Relaxed structures: Ti6Ga2N

One point defect at a time was put into Ti6Ga2N: Ga vacancy; B interstitial. The perfect cell has 36 atoms. Its lattice was held, and the atoms relaxed.

A neutral Ga vacancy in Ti6Ga2N (P4/mmm), 36-atom cell, relaxed in r2SCAN:
{"group": "I4mm", "cell": {"a": 8.153, "c": 16.007}, "sites": [["Ga", "2a", 0, 0, 0.1269], ["Ga", "2a", 0, 0, 0.6193], ["Ga", "2a", 0, 0, 0.8785], ["Ga", "4b", 0, 0.5, 0.1245], ["Ga", "4b", 0, 0.5, 0.3749], ["N", "8c", 0.2476, 0.2476, 0.2507], ["Ti", "8c", 0.2435, 0.2435, 0.8807], ["Ti", "8c", 0.2461, 0.2461, 0.6186], ["Ti", "8d", 0, 0.2446, 0.7488], ["Ti", "8d", 0, 0.2563, 0.0028], ["Ti", "8d", 0, 0.2572, 0.2491], ["Ti", "8d", 0, 0.2599, 0.4993]]}

A neutral Ga vacancy in Ti6Ga2N (P4/mmm), 36-atom cell, relaxed in PBEsol:
{"group": "I4mm", "cell": {"a": 8.102, "c": 15.822}, "sites": [["Ga", "2a", 0, 0, 0.1266], ["Ga", "2a", 0, 0, 0.6196], ["Ga", "2a", 0, 0, 0.8784], ["Ga", "4b", 0, 0.5, 0.1251], ["Ga", "4b", 0, 0.5, 0.3743], ["N", "8c", 0.2481, 0.2481, 0.2506], ["Ti", "8c", 0.2447, 0.2447, 0.8808], ["Ti", "8c", 0.2463, 0.2463, 0.6186], ["Ti", "8d", 0, 0.2454, 0.749], ["Ti", "8d", 0, 0.2556, 0.2493], ["Ti", "8d", 0, 0.2562, 0.0024], ["Ti", "8d", 0, 0.2597, 0.4994]]}

A neutral B interstitial in Ti6Ga2N (P4/mmm), 36-atom cell, relaxed in r2SCAN:
{"group": "I4/mmm", "cell": {"a": 8.153, "c": 16.007}, "sites": [["B", "2b", 0, 0, 0.5], ["Ga", "4e", 0, 0, 0.1288], ["Ga", "4e", 0, 0, 0.3671], ["Ga", "8g", 0, 0.5, 0.1263], ["N", "8h", 0.2492, 0.2492, 0], ["Ti", "8i", 0, 0.2448, 0], ["Ti", "8j", 0, 0.2532, 0.5], ["Ti", "16m", 0.2432, 0.2432, 0.1315], ["Ti", "16n", 0, 0.256, 0.2528]]}

A neutral B interstitial in Ti6Ga2N (P4/mmm), 36-atom cell, relaxed in PBEsol:
{"group": "I4/mmm", "cell": {"a": 8.102, "c": 15.822}, "sites": [["B", "2b", 0, 0, 0.5], ["Ga", "4e", 0, 0, 0.1287], ["Ga", "4e", 0, 0, 0.3665], ["Ga", "8g", 0, 0.5, 0.1256], ["N", "8h", 0.2492, 0.2492, 0], ["Ti", "8i", 0, 0.2448, 0], ["Ti", "8j", 0, 0.2537, 0.5], ["Ti", "16m", 0.2444, 0.2444, 0.1317], ["Ti", "16n", 0, 0.2565, 0.2521]]}
